Relaxed structures from a DFT study of the reaction RuO4* → RuO3* + O* on Ru(0001) precovered with 9.8 O per nm²

They can include metastable forms and reference structures, such as a clean host or a free molecule. Learned potentials proposed many of the starting structures, and made any amorphous part.

A slab (O10Ru64), relaxed in rev-vdW-DF2 with the first 32 atoms held:
74
Lattice="10.8425 0 0 -5.4212 9.3898 0 0 0 22.5" pbc="T T F"
Ru 0 1.565 6
Ru 2.711 1.565 6
Ru 5.421 1.565 6
Ru 8.132 1.565 6
Ru -1.355 3.912 6
Ru 1.355 3.912 6
Ru 4.066 3.912 6
Ru 6.777 3.912 6
Ru -2.711 6.26 6
Ru 0 6.26 6
Ru 2.711 6.26 6
Ru 5.421 6.26 6
Ru -4.066 8.607 6
Ru -1.355 8.607 6
Ru 1.355 8.607 6
Ru 4.066 8.607 6
Ru 1.355 0.783 8.138
Ru 4.066 0.783 8.138
Ru 6.777 0.783 8.138
Ru 9.487 0.783 8.138
Ru 0 3.13 8.138
Ru 2.711 3.13 8.138
Ru 5.421 3.13 8.138
Ru 8.132 3.13 8.138
Ru -1.355 5.477 8.138
Ru 1.355 5.477 8.138
Ru 4.066 5.477 8.138
Ru 6.777 5.477 8.138
Ru -2.711 7.825 8.138
Ru 0 7.825 8.138
Ru 2.711 7.825 8.138
Ru 5.421 7.825 8.138
Ru -0.003 1.565 10.264
Ru 2.716 1.564 10.262
Ru 5.414 1.565 10.259
Ru 8.128 1.569 10.27
Ru -1.366 3.915 10.257
Ru 1.352 3.918 10.286
Ru 4.061 3.926 10.254
Ru 6.778 3.912 10.266
Ru -2.712 6.256 10.286
Ru -0.001 6.258 10.254
Ru 2.716 6.261 10.274
Ru 5.41 6.264 10.271
Ru -4.085 8.608 10.255
Ru -1.346 8.612 10.279
Ru 1.352 8.601 10.279
Ru 4.068 8.602 10.261
Ru -0.031 3.1 12.312
Ru 8.161 3.153 12.324
Ru 1.328 0.833 12.415
Ru 6.806 0.823 12.419
Ru 9.487 0.853 12.37
Ru 2.659 3.139 12.424
Ru 5.467 3.125 12.412
Ru -1.423 5.406 12.377
Ru 1.365 5.428 12.416
Ru 6.862 5.429 12.381
Ru -2.701 7.811 12.414
Ru 4.075 0.782 12.527
Ru 4.06 5.458 12.469
Ru -0.027 7.803 12.481
Ru 2.712 7.845 12.481
Ru 5.438 7.846 12.464
O 4.077 3.878 13.64
O -0.087 6.083 13.629
O 5.558 6.182 13.628
O -4.048 8.636 13.636
O 2.605 1.636 13.684
O 5.542 1.635 13.694
O 2.683 6.221 13.691
O -1.393 8.532 13.706
O 1.372 8.659 13.665
O 4.08 8.762 13.655
